Relaxed point defects in Ca2WO5 (P21/c)

Each is one defect in a periodic cell, named by the atoms that it adds and removes. Nearby atoms may have rearranged, and its site needn't be the most stable one. Unless it was free, the lattice is the bulk crystal's, which may come from another functional.

W in place of one Ca atom (Ca31O80W17, charge +3, atomic moments summing to 0.9 μB), loosely relaxed in HSE06:
128
Lattice="-3.811 0 -10.4533 7.4351 -10.5699 0.0016 -7.4351 -10.5699 -0.0016" pbc="T T T"
O -5.716 -16.517 -10.435
W -3.954 -15.884 -10.446
O -1.979 -15.175 -10.434
W -0.225 -10.521 -10.436
O -1.957 -9.868 -10.408
O -5.71 -5.946 -10.448
W -3.962 -5.298 -10.443
W -0.228 -5.235 -10.413
O -1.972 -4.59 -10.429
O -6.996 -14.231 -9.692
O 0.428 -14.242 -9.734
O 0.51 -8.964 -9.684
O -7.094 -8.977 -9.618
O -4.202 -9.15 -9.28
O -4.135 -3.832 -9.265
O -4.139 -14.47 -9.22
O -4.163 -19.939 -9.111
Ca -1.795 -18.45 -9.051
Ca -1.779 -13.16 -9.051
Ca -1.785 -7.828 -9.08
Ca -1.763 -2.593 -9.147
O -3.521 -16.986 -8.957
O -3.49 -11.64 -8.971
O -3.514 -6.337 -8.934
O -7.723 -11.437 -8.761
O -0.293 -16.677 -8.737
O -0.246 -11.379 -8.722
O -0.294 -6.083 -8.709
O -3.556 -1.071 -8.725
Ca 1.746 -12.868 -8.547
Ca -5.613 -12.819 -8.519
Ca 1.903 -7.592 -8.475
Ca -5.664 -7.521 -8.504
O -2.307 -19.916 -7.305
W 3.68 -10.447 -7.286
Ca -3.733 -15.51 -7.19
Ca -3.731 -10.151 -7.199
Ca -3.798 -4.879 -7.178
O -1.715 -14.093 -6.978
O -1.652 -8.736 -6.979
O -1.692 -3.328 -6.941
O 2.283 -9.287 -6.804
O -5.919 -14.298 -6.74
O 1.557 -14.267 -6.734
Ca -7.74 -10.518 -6.703
O -6.046 -8.982 -6.69
Ca -0.189 -15.832 -6.591
Ca -0.207 -10.499 -6.597
Ca -0.196 -5.24 -6.621
O 2.311 -11.766 -6.52
O -5.207 -11.789 -6.412
O 2.209 -6.589 -6.436
O -5.269 -6.504 -6.413
O -2.24 -17.174 -6.242
O -2.333 -11.629 -6.078
O -2.69 -0.891 -6.069
O -2.386 -6.277 -5.973
W -1.987 -13.257 -5.259
W -5.706 -13.166 -5.263
O -7.524 -12.479 -5.293
O -0.01 -12.526 -5.275
O -3.721 -8.573 -5.285
O 0.012 -7.282 -5.292
O -3.769 -13.883 -5.225
W 1.733 -13.2 -5.205
W -5.492 -7.946 -5.226
W -1.755 -7.883 -5.242
O -3.731 -3.301 -5.19
W -1.957 -2.709 -5.189
O -0.004 -17.775 -5.121
W 1.994 -7.904 -5.125
W -1.804 -18.352 -4.928
O 3.845 -8.429 -4.845
O -1.23 -20.072 -4.694
O -1.341 -14.849 -4.524
O -1.404 -9.537 -4.468
O -1.371 -4.203 -4.427
O -5.992 -14.617 -4.072
O 1.477 -14.584 -4.052
O 1.45 -9.385 -4.149
O -5.891 -9.332 -3.984
Ca -3.57 -10.592 -3.865
Ca -3.693 -15.792 -3.766
O 2.171 -12.096 -3.766
Ca 3.834 -10.568 -3.841
Ca -3.546 -5.392 -3.84
O -5.328 -12.133 -3.722
O -5.296 -6.818 -3.715
O 2.077 -6.788 -3.611
O -2.039 -1.699 -3.577
O -2.071 -12.414 -3.543
O -2.029 -7.103 -3.495
Ca -7.374 -10.958 -3.396
O -1.986 -17.48 -3.343
Ca -0.04 -10.969 -3.288
Ca 0.077 -16.213 -3.237
Ca 0.017 -5.71 -3.246
Ca -5.619 -13.647 -1.955
Ca -5.566 -8.279 -1.951
Ca 1.82 -13.587 -1.916
Ca 1.773 -8.33 -1.91
O -3.578 -4.46 -1.759
O -3.568 -15.007 -1.718
O -3.525 -9.745 -1.714
O 3.9 -9.725 -1.716
O -0.421 -20.039 -1.528
O -0.31 -14.752 -1.482
O -0.288 -9.469 -1.518
O -0.324 -4.173 -1.505
Ca -2.106 -13.254 -1.381
Ca -2.057 -7.962 -1.364
Ca -2.151 -2.718 -1.402
Ca -2.222 -18.477 -1.256
O 0.369 -17.274 -1.154
O 0.364 -11.96 -1.199
O 0.363 -6.68 -1.152
O 0.45 -1.433 -1.038
O -4.273 -12.175 -0.786
O 3.219 -12.149 -0.788
O -4.198 -6.897 -0.798
O 3.177 -6.883 -0.752
W 7.289 -10.554 -0.129
W 3.574 -15.828 0.001
O 5.583 -11.284 -0.031
O -1.91 -11.23 -0.021
W -0.146 -10.594 -0.008
W -3.846 -10.54 -0.009
O -5.65 -9.892 -0.015

W in place of one Ca atom (Ca31O80W17, charge +2, atomic moments summing to 1.9 μB), loosely relaxed in HSE06:
128
Lattice="-3.811 0 -10.4533 7.4351 -10.5699 0.0016 -7.4351 -10.5699 -0.0016" pbc="T T T"
W -0.214 -10.521 -10.45
W -0.233 -15.83 -10.447
O -1.976 -15.174 -10.432
O -5.711 -11.231 -10.45
W -3.954 -10.598 -10.449
W -7.657 -10.521 -10.432
O -9.441 -9.868 -10.396
O -1.949 -9.864 -10.429
W -0.219 -5.242 -10.431
O -1.961 -4.584 -10.443
O -6.988 -14.238 -9.706
O 0.437 -14.244 -9.728
O 0.518 -8.961 -9.721
O -7.049 -8.966 -9.615
O -4.162 -9.137 -9.279
O -4.134 -3.829 -9.284
O -4.15 -14.462 -9.245
Ca -1.766 -13.144 -9.071
Ca -1.779 -7.845 -9.084
Ca -1.784 -2.575 -9.128
O -4.146 -19.899 -9.016
O -3.532 -16.98 -8.972
O -3.486 -11.634 -8.954
O -3.487 -6.331 -8.959
Ca -1.805 -18.444 -8.938
O -0.277 -16.677 -8.726
O -7.717 -11.419 -8.729
O -0.241 -11.366 -8.728
O -0.276 -6.1 -8.728
O -3.543 -1.039 -8.696
Ca -5.623 -12.82 -8.507
Ca 1.763 -12.85 -8.538
Ca 1.857 -7.565 -8.482
Ca -5.628 -7.517 -8.499
W 3.611 -10.323 -7.261
Ca -3.745 -15.496 -7.198
Ca -3.756 -10.138 -7.181
Ca -3.768 -4.863 -7.186
O -2.295 -19.838 -7.092
O -1.718 -14.063 -6.989
O -1.661 -8.762 -6.996
O -1.686 -3.388 -6.971
O 2.013 -9.235 -6.786
O -5.936 -14.306 -6.737
O 1.547 -14.25 -6.746
O -5.972 -9.009 -6.704
Ca -0.214 -15.804 -6.591
Ca -7.732 -10.51 -6.649
Ca -0.155 -10.472 -6.589
Ca -0.24 -5.253 -6.608
O 2.311 -11.718 -6.489
O -5.176 -11.813 -6.402
O 2.203 -6.575 -6.421
O -5.212 -6.502 -6.405
O -2.26 -17.117 -6.282
O -2.357 -11.614 -6.058
O -2.368 -6.302 -6.012
O -2.621 -0.978 -6.043
O 0.016 -7.37 -5.36
W -5.679 -13.19 -5.254
W -1.958 -13.229 -5.265
O -7.501 -12.484 -5.3
O -0.01 -12.52 -5.28
O -3.721 -8.581 -5.258
W -1.89 -7.952 -5.26
O 0.015 -17.798 -5.166
O -3.753 -13.885 -5.225
W 1.769 -13.195 -5.211
W -5.632 -7.892 -5.211
O -3.743 -3.299 -5.207
W -1.947 -2.637 -5.247
W -1.892 -18.459 -5.082
W 1.905 -7.899 -5.126
O 3.7 -8.476 -4.901
O -1.279 -20.131 -4.583
O -1.342 -14.848 -4.536
O -1.402 -9.56 -4.466
O -1.387 -4.198 -4.477
O -5.97 -14.633 -4.067
O 1.457 -14.578 -4.066
O 1.359 -9.357 -4.123
O -5.893 -9.327 -3.984
Ca -3.592 -10.595 -3.858
Ca 3.905 -10.606 -3.875
Ca -3.511 -5.356 -3.878
Ca -3.557 -15.819 -3.8
O 2.163 -12.089 -3.753
O -5.34 -12.14 -3.706
O -5.236 -6.821 -3.699
O 2.087 -6.801 -3.675
O -2.076 -12.414 -3.532
O -1.978 -7.091 -3.531
O -2.01 -1.752 -3.533
O -1.994 -17.527 -3.436
Ca 0.036 -16.249 -3.273
Ca -7.379 -10.967 -3.347
Ca -0.049 -10.992 -3.284
Ca -0.022 -5.666 -3.276
Ca -5.582 -13.661 -1.959
Ca 1.817 -13.599 -1.928
Ca 1.76 -8.353 -1.912
Ca -5.559 -8.281 -1.929
O -3.578 -4.476 -1.759
O -3.548 -15.015 -1.737
O -3.534 -9.738 -1.7
O 3.904 -9.748 -1.74
O -0.315 -14.753 -1.503
O -0.3 -9.477 -1.511
O -0.309 -4.157 -1.518
O -0.374 -20.033 -1.43
Ca -2.196 -18.48 -1.359
Ca -2.104 -13.25 -1.364
Ca -2.054 -7.955 -1.384
Ca -2.157 -2.732 -1.402
O 0.385 -17.257 -1.178
O 0.373 -11.966 -1.18
O 0.362 -6.665 -1.197
O 0.497 -1.432 -0.974
O -4.252 -12.158 -0.771
O 3.219 -12.162 -0.781
O -4.187 -6.904 -0.776
O 3.172 -6.883 -0.779
O -1.902 -16.529 -0.016
W -0.143 -15.885 -0.013
O 5.593 -11.287 -0.012
W 7.312 -10.591 -0.041
O -1.886 -5.943 -0.002
W -0.139 -5.294 -0.008

W in place of one Ca atom (Ca31O80W17, charge +1, atomic moments summing to 1 μB), loosely relaxed in HSE06:
128
Lattice="-3.811 0 -10.4533 7.4351 -10.5699 0.0016 -7.4351 -10.5699 -0.0016" pbc="T T T"
O -5.669 -11.209 -10.453
W -7.58 -10.514 -10.45
W -0.227 -15.831 -10.45
O -1.965 -15.164 -10.433
W -3.856 -10.571 -10.446
O -9.371 -9.85 -10.413
O -1.933 -9.898 -10.433
W -0.21 -5.245 -10.438
O -1.951 -4.575 -10.445
O 0.455 -14.252 -9.719
O -6.972 -14.24 -9.711
O 0.503 -8.954 -9.721
O -7.002 -8.942 -9.649
O -4.144 -14.456 -9.251
O -4.137 -9.123 -9.269
O -4.144 -3.833 -9.296
Ca -1.762 -13.13 -9.08
Ca -1.753 -7.879 -9.112
Ca -1.776 -2.537 -9.14
O -4.104 -19.89 -8.983
Ca -1.814 -18.471 -8.952
O -3.524 -16.975 -8.976
O -3.461 -6.331 -8.964
O -3.496 -11.637 -8.937
O -0.284 -16.684 -8.73
O -7.69 -11.403 -8.727
O -0.265 -11.363 -8.702
O -0.272 -6.101 -8.736
O -3.562 -1.049 -8.606
Ca -5.62 -12.793 -8.517
Ca 1.775 -12.81 -8.547
Ca 1.87 -7.58 -8.5
Ca -5.612 -7.507 -8.509
Ca -3.766 -15.49 -7.202
W 3.602 -10.318 -7.226
Ca -3.77 -10.131 -7.184
Ca -3.766 -4.849 -7.194
O -2.27 -19.813 -7.072
O -1.722 -14.049 -6.987
O -1.659 -8.749 -6.995
O -1.695 -3.378 -6.973
O 1.545 -14.224 -6.753
O 1.967 -9.227 -6.793
O -5.944 -14.294 -6.738
O -5.967 -9 -6.722
Ca -0.226 -15.792 -6.606
Ca -7.739 -10.509 -6.639
Ca -0.163 -10.467 -6.58
Ca -0.24 -5.256 -6.623
O -5.178 -11.804 -6.384
O 2.3 -11.688 -6.437
O 2.186 -6.577 -6.442
O -5.215 -6.489 -6.417
O -2.292 -17.084 -6.254
O -2.37 -11.605 -6.043
O -2.37 -6.29 -6.012
O -2.621 -0.967 -6.019
O 0.009 -7.359 -5.356
W -1.97 -13.226 -5.261
O -7.51 -12.485 -5.297
O -0.021 -12.52 -5.269
O -3.724 -8.566 -5.265
W -1.919 -7.949 -5.263
O -0.002 -17.796 -5.194
O -3.761 -13.882 -5.221
W -5.694 -13.184 -5.246
W 1.761 -13.189 -5.204
W -5.669 -7.877 -5.222
O -3.749 -3.299 -5.201
W -1.953 -2.636 -5.241
W -1.929 -18.479 -5.107
W 1.872 -7.905 -5.147
O 3.676 -8.529 -4.94
O -1.279 -20.127 -4.571
O -1.35 -14.846 -4.533
O -1.412 -9.552 -4.465
O -1.388 -4.2 -4.482
O -5.973 -14.635 -4.065
O 1.452 -14.583 -4.068
O 1.334 -9.354 -4.132
O -5.885 -9.327 -4.017
Ca -3.605 -10.597 -3.869
Ca 3.9 -10.622 -3.866
Ca -3.514 -5.354 -3.869
Ca -3.536 -15.834 -3.803
O -5.355 -12.138 -3.697
O 2.152 -12.097 -3.734
O -5.251 -6.816 -3.712
O 2.117 -6.817 -3.698
O -2.082 -12.413 -3.527
O -1.976 -7.079 -3.534
O -2.016 -1.764 -3.522
O -2.001 -17.55 -3.446
Ca 0.022 -16.254 -3.275
Ca -0.064 -10.986 -3.273
Ca -7.396 -10.93 -3.303
Ca -0.011 -5.68 -3.281
Ca -5.576 -13.66 -1.954
Ca 1.817 -13.609 -1.925
Ca 1.797 -8.379 -1.912
Ca -5.584 -8.306 -1.928
O 3.847 -9.736 -1.759
O -3.564 -4.466 -1.756
O -3.54 -15.009 -1.741
O -3.501 -9.736 -1.735
O -0.32 -20.006 -1.495
O -0.319 -14.748 -1.508
O -0.296 -9.471 -1.514
O -0.304 -4.175 -1.53
Ca -2.152 -18.544 -1.382
Ca -2.048 -7.957 -1.391
Ca -2.128 -2.721 -1.375
Ca -2.095 -13.233 -1.347
O 0.417 -17.231 -1.186
O 0.38 -11.97 -1.181
O 0.382 -6.671 -1.202
O 0.491 -1.492 -0.919
O -4.227 -12.151 -0.777
O 3.193 -12.189 -0.76
O -4.181 -6.893 -0.797
O 3.182 -6.878 -0.787
O 5.55 -11.26 -0.052
O -1.89 -16.544 -0.029
W -0.139 -15.882 -0.018
W 3.708 -10.57 -0.001
O -1.873 -5.951 -0.001
W -0.124 -5.298 -0.012
W -0.02 -0.014 -0.025

W in place of one Ca atom (Ca31O80W17, atomic moments summing to 1.9 μB), loosely relaxed in HSE06:
128
Lattice="-3.811 0 -10.4533 7.4351 -10.5699 0.0016 -7.4351 -10.5699 -0.0016" pbc="T T T"
W -7.557 -10.533 -10.45
W -0.213 -5.243 -10.451
W -0.216 -15.819 -10.448
O -1.959 -15.16 -10.439
O 1.728 -11.238 -10.443
W -3.834 -10.563 -10.444
W -0.091 -10.587 -10.43
W 3.618 -10.544 -10.387
O -9.352 -9.859 -10.408
O -1.946 -9.898 -10.432
O -5.676 -5.962 -10.446
O -1.955 -4.567 -10.442
O -6.954 -14.243 -9.738
O 0.471 -14.25 -9.712
O 0.443 -8.955 -9.678
O -6.993 -8.945 -9.661
O -4.137 -14.449 -9.253
O -4.162 -9.127 -9.264
O -4.148 -3.846 -9.29
Ca -1.787 -13.138 -9.088
Ca -1.735 -7.886 -9.106
Ca -1.828 -2.502 -9.12
O -4.107 -19.842 -8.958
Ca -1.807 -18.492 -8.982
O -3.509 -16.961 -8.973
O -3.454 -6.345 -8.964
O -3.51 -11.635 -8.923
O -0.285 -16.677 -8.73
O -7.675 -11.418 -8.735
O -0.299 -11.385 -8.687
O -0.28 -6.083 -8.733
O -3.527 -1.021 -8.568
Ca -5.639 -12.798 -8.519
Ca 1.808 -12.772 -8.508
Ca 1.858 -7.574 -8.513
Ca -5.617 -7.507 -8.501
Ca -3.767 -15.491 -7.196
Ca -3.815 -10.146 -7.172
Ca -3.743 -4.865 -7.19
O -2.087 -19.705 -7.1
W 3.633 -10.256 -7.09
O -1.737 -14.024 -6.969
O -1.669 -8.755 -6.983
O -1.751 -3.372 -6.963
O 1.831 -9.188 -6.777
O -5.979 -14.289 -6.744
O 1.471 -14.253 -6.747
O -5.941 -8.993 -6.722
Ca -0.266 -15.802 -6.603
Ca -7.704 -10.49 -6.644
Ca -0.155 -10.473 -6.597
Ca -0.243 -5.244 -6.614
O 2.175 -6.561 -6.452
O -5.254 -11.81 -6.394
O 2.252 -11.752 -6.415
O -5.184 -6.501 -6.401
O -2.333 -17.023 -6.179
O -2.48 -11.608 -5.977
O -2.344 -6.305 -6.014
O -2.634 -0.954 -5.949
W -1.79 -13.159 -5.252
O -7.52 -12.478 -5.284
O -0.038 -12.492 -5.28
W -1.96 -7.975 -5.251
O 0.013 -7.347 -5.31
W -1.961 -18.564 -5.213
O -0.019 -17.801 -5.225
O -3.753 -13.917 -5.23
W -5.502 -13.262 -5.244
W 1.923 -13.251 -5.227
O 3.668 -8.775 -5.223
O -3.728 -8.585 -5.238
W -5.705 -7.869 -5.212
W 1.82 -7.938 -5.208
O -3.755 -3.348 -5.211
W -1.812 -2.582 -5.225
O -1.242 -20.14 -4.557
O -1.387 -14.836 -4.506
O -1.371 -9.557 -4.476
O -1.395 -4.194 -4.474
O -6.027 -14.653 -4.074
O 1.419 -14.604 -4.061
O 1.372 -9.352 -4.076
O -5.875 -9.325 -4.014
Ca -3.599 -10.629 -3.862
Ca -3.518 -5.351 -3.85
Ca -3.464 -15.892 -3.836
Ca 3.848 -10.652 -3.822
O 2.274 -6.908 -3.758
O -5.378 -12.154 -3.711
O 2.079 -12.12 -3.726
O -5.27 -6.812 -3.707
O -2.043 -17.659 -3.486
O -2.095 -12.42 -3.504
O -1.993 -7.093 -3.525
O -2.082 -1.796 -3.486
Ca -0.01 -16.266 -3.28
Ca -0.033 -10.989 -3.263
Ca -0.007 -5.699 -3.288
Ca -7.398 -10.922 -3.247
Ca -5.629 -13.64 -1.943
Ca 1.798 -13.623 -1.94
Ca 1.823 -8.375 -1.924
Ca -5.577 -8.311 -1.92
O -3.552 -15.031 -1.753
O -3.5 -9.745 -1.74
O 3.856 -9.748 -1.733
O -3.546 -4.453 -1.748
O -0.293 -19.988 -1.457
O -0.337 -14.755 -1.507
O -0.303 -9.472 -1.509
O -0.317 -4.195 -1.528
Ca -2.129 -18.561 -1.407
Ca -2.056 -7.97 -1.376
Ca -2.113 -13.249 -1.348
Ca -2.096 -2.701 -1.337
O 0.431 -17.221 -1.188
O 0.38 -11.976 -1.166
O 0.404 -6.671 -1.21
O 0.399 -1.461 -0.956
O -4.252 -12.157 -0.781
O 3.178 -12.191 -0.752
O -4.167 -6.882 -0.807
O 3.193 -6.888 -0.778
O -1.886 -16.56 -0.021
W -0.137 -15.886 -0.013
O -1.858 -11.219 -0.009
W -0.116 -5.307 -0.008

W in place of one Ca atom (Ca31O80W17, charge -1, atomic moments summing to 2.9 μB), loosely relaxed in HSE06:
128
Lattice="-3.811 0 -10.4533 7.4351 -10.5699 0.0016 -7.4351 -10.5699 -0.0016" pbc="T T T"
W -0.223 -15.839 -10.43
O -1.973 -15.168 -10.431
O -9.368 -9.876 -10.433
O -1.948 -9.897 -10.446
O -5.698 -5.96 -10.425
W -3.936 -5.31 -10.445
W -0.205 -5.255 -10.436
O -1.96 -4.589 -10.437
O 0.428 -14.251 -9.688
O -6.967 -14.243 -9.722
O 0.48 -8.961 -9.7
O -7.033 -8.952 -9.641
O -4.175 -9.12 -9.282
O -4.167 -3.842 -9.286
O -4.141 -14.462 -9.237
Ca -1.78 -13.133 -9.078
Ca -1.754 -7.886 -9.101
Ca -1.769 -2.55 -9.121
O -4.1 -19.895 -9.021
Ca -1.808 -18.498 -8.962
O -3.521 -16.984 -8.966
O -3.516 -11.631 -8.939
O -3.467 -6.335 -8.937
O -0.289 -16.691 -8.706
O -7.689 -11.418 -8.725
O -0.293 -11.361 -8.704
O -0.284 -6.089 -8.729
O -3.539 -1.072 -8.652
Ca -5.625 -12.784 -8.51
Ca 1.765 -12.807 -8.513
Ca 1.878 -7.584 -8.483
Ca -5.632 -7.508 -8.486
Ca -3.752 -15.492 -7.181
W 3.614 -10.34 -7.245
Ca -3.787 -10.115 -7.169
Ca -3.775 -4.841 -7.166
O -2.255 -19.808 -7.077
O -1.737 -14.043 -6.981
O -1.679 -8.756 -6.999
O -1.696 -3.405 -6.985
O -5.955 -14.28 -6.753
O 2.013 -9.212 -6.828
O 1.518 -14.23 -6.745
O -5.975 -9.004 -6.737
Ca -0.217 -15.807 -6.575
Ca -7.73 -10.518 -6.624
Ca -0.094 -10.42 -6.582
Ca -0.227 -5.245 -6.59
O 2.257 -11.631 -6.516
O -5.243 -11.789 -6.397
O -5.224 -6.491 -6.409
O 2.157 -6.538 -6.443
O -2.29 -17.072 -6.222
O -2.467 -11.616 -6.005
O -2.413 -6.285 -5.997
O -2.618 -0.988 -6.029
W -1.798 -13.167 -5.261
O -7.515 -12.478 -5.289
O -0.043 -12.474 -5.291
O -3.734 -8.579 -5.278
O -0.058 -7.289 -5.308
O 0.023 -17.809 -5.195
O -3.756 -13.913 -5.216
W -5.532 -13.238 -5.246
W 1.897 -13.239 -5.192
W -5.625 -7.908 -5.217
W -1.862 -7.906 -5.245
W 1.902 -7.907 -5.168
O -3.694 -3.362 -5.207
W -1.86 -2.633 -5.236
W -1.904 -18.492 -5.103
O 3.719 -8.531 -4.911
O -1.268 -20.147 -4.563
O -1.352 -14.837 -4.527
O -1.41 -9.548 -4.474
O -1.352 -4.209 -4.485
O -6.05 -14.611 -4.071
O 1.362 -9.345 -4.109
O 1.597 -14.683 -3.959
O -5.902 -9.364 -4.026
Ca -3.583 -10.594 -3.903
Ca 3.853 -10.627 -3.9
Ca -3.593 -5.337 -3.863
Ca -3.557 -15.905 -3.803
O -5.346 -12.144 -3.704
O 2.075 -12.085 -3.723
O -5.25 -6.875 -3.683
O 2.058 -6.761 -3.634
O -2.097 -12.418 -3.511
O -2.06 -7.096 -3.492
O -2.063 -1.783 -3.508
O -1.957 -17.556 -3.428
Ca 0.06 -16.24 -3.289
Ca -7.401 -10.969 -3.321
Ca -0.049 -10.975 -3.288
Ca -0.015 -5.724 -3.288
Ca -5.604 -13.672 -1.965
Ca 1.802 -8.338 -1.964
Ca 1.802 -13.621 -1.944
Ca -5.591 -8.341 -1.932
O -3.558 -15.022 -1.742
O -3.505 -9.752 -1.736
O 3.856 -9.749 -1.747
O -3.528 -4.488 -1.716
O -0.319 -20.002 -1.5
O -0.343 -14.755 -1.491
O -0.323 -9.473 -1.52
O -0.314 -4.203 -1.516
Ca -2.134 -18.545 -1.392
Ca -2.108 -13.238 -1.36
Ca -2.068 -7.959 -1.374
Ca -2.118 -2.723 -1.366
O 0.421 -17.234 -1.175
O 0.357 -11.975 -1.179
O 0.355 -6.703 -1.158
O 0.435 -1.499 -0.995
O -4.261 -12.173 -0.765
O 3.177 -12.196 -0.753
O -4.218 -6.906 -0.759
O 3.191 -6.891 -0.774
O -1.891 -16.555 -0.016
W -0.129 -15.887 -0.009
O 5.546 -11.267 -0.037
O -1.868 -11.215 -0.01
W -7.432 -10.592 -0.042
W 0 -10.55 -0.005
W 3.733 -10.585 -0.004
W -3.733 -10.545 -0.001

W in place of one Ca atom (Ca31O80W17, charge -2), loosely relaxed in HSE06:
128
Lattice="-3.811 0 -10.4533 7.4351 -10.5699 0.0016 -7.4351 -10.5699 -0.0016" pbc="T T T"
O -5.675 -11.209 -10.452
W -0.154 -15.855 -10.433
O -1.963 -15.159 -10.43
W -7.539 -10.529 -10.447
O -9.357 -9.905 -10.394
O -1.967 -9.905 -10.446
O -5.69 -5.945 -10.428
W -3.85 -5.278 -10.45
W -0.12 -5.28 -10.438
O -1.958 -4.594 -10.446
O -6.99 -14.237 -9.697
O 0.438 -14.241 -9.697
O -7.025 -8.926 -9.651
O 0.442 -8.939 -9.693
O -4.181 -9.111 -9.286
O -4.2 -3.842 -9.288
O -4.169 -14.457 -9.23
Ca -1.736 -13.103 -9.07
Ca -1.754 -7.89 -9.123
Ca -1.748 -2.538 -9.125
O -4.096 -19.92 -8.977
O -3.54 -16.981 -8.962
Ca -1.851 -18.524 -8.929
O -3.529 -11.639 -8.943
O -3.475 -6.335 -8.936
O -0.317 -16.684 -8.71
O -7.674 -11.408 -8.698
O -0.232 -11.421 -8.652
O -0.302 -6.089 -8.727
O -3.51 -1.063 -8.61
Ca -5.638 -12.759 -8.503
Ca 1.752 -12.767 -8.542
Ca 1.879 -7.614 -8.492
Ca -5.628 -7.495 -8.5
Ca -3.793 -15.482 -7.175
W 3.557 -10.354 -7.202
Ca -3.805 -10.112 -7.179
Ca -3.787 -4.831 -7.171
O -2.297 -19.742 -7.01
O -1.752 -14.037 -6.978
O -1.713 -8.749 -7.009
O -1.721 -3.409 -6.99
O 1.891 -9.244 -6.807
O -5.965 -14.279 -6.736
O 1.473 -14.196 -6.746
O -5.976 -9.001 -6.744
Ca -0.25 -15.796 -6.579
Ca -7.784 -10.478 -6.618
Ca -0.189 -10.445 -6.617
Ca -0.249 -5.243 -6.597
O 2.348 -11.698 -6.469
O 2.145 -6.558 -6.459
O -5.214 -11.793 -6.377
O -5.241 -6.472 -6.413
O -2.314 -17.012 -6.188
O -2.452 -11.601 -6.014
O -2.423 -6.283 -6.004
O -2.596 -0.985 -6.021
W -1.813 -13.165 -5.255
O -7.511 -12.469 -5.296
O -0.043 -12.492 -5.257
O -3.744 -8.578 -5.278
W -1.885 -7.91 -5.256
O -0.059 -7.313 -5.334
O 0.002 -17.828 -5.229
O -3.76 -13.912 -5.199
W -5.539 -13.231 -5.231
W 1.905 -13.205 -5.211
W -5.653 -7.894 -5.223
W 1.906 -7.928 -5.169
O -3.707 -3.359 -5.194
W -1.856 -2.606 -5.243
W -1.929 -18.489 -5.132
O 3.691 -8.426 -4.925
O -1.333 -20.138 -4.493
O -1.351 -14.834 -4.526
O -1.421 -9.546 -4.481
O -1.355 -4.212 -4.508
O 1.352 -9.347 -4.113
O -6.055 -14.598 -4.05
O 1.549 -14.628 -3.992
O -5.918 -9.35 -4.033
Ca -3.597 -10.58 -3.897
Ca -3.581 -5.333 -3.866
Ca -3.512 -15.922 -3.792
Ca 3.902 -10.601 -3.844
O -5.362 -12.131 -3.691
O 2.115 -12.06 -3.742
O -5.257 -6.855 -3.691
O 2.033 -6.751 -3.672
O -2.112 -12.406 -3.511
O -2.057 -7.092 -3.507
O -2.055 -1.79 -3.491
O -1.92 -17.529 -3.414
Ca 0.046 -16.237 -3.286
Ca -0.06 -10.974 -3.287
Ca -7.41 -10.945 -3.296
Ca -0.029 -5.71 -3.292
Ca -5.575 -13.674 -1.952
Ca 1.802 -8.351 -1.959
Ca 1.808 -13.6 -1.942
Ca -5.596 -8.342 -1.923
O 3.789 -9.658 -1.811
O -3.549 -15.008 -1.735
O -3.513 -9.732 -1.745
O -3.542 -4.469 -1.729
O -0.276 -19.985 -1.484
O -0.363 -14.751 -1.492
O -0.339 -9.476 -1.533
O -0.333 -4.203 -1.526
Ca -2.123 -18.578 -1.427
Ca -2.063 -7.958 -1.368
Ca -2.114 -2.722 -1.369
Ca -2.099 -13.202 -1.342
O 0.448 -17.215 -1.172
O 0.342 -11.976 -1.198
O 0.339 -6.702 -1.168
O 0.46 -1.561 -0.927
O -4.232 -12.168 -0.767
O 3.197 -12.186 -0.771
O -4.213 -6.889 -0.782
O 3.16 -6.873 -0.779
O 5.579 -11.179 -0.106
O -1.883 -16.543 -0.026
W -0.048 -15.853 -0.007
W 3.772 -10.578 -0.018
W 0.031 -10.538 -0.007
W 0.01 -0.06 -0.024
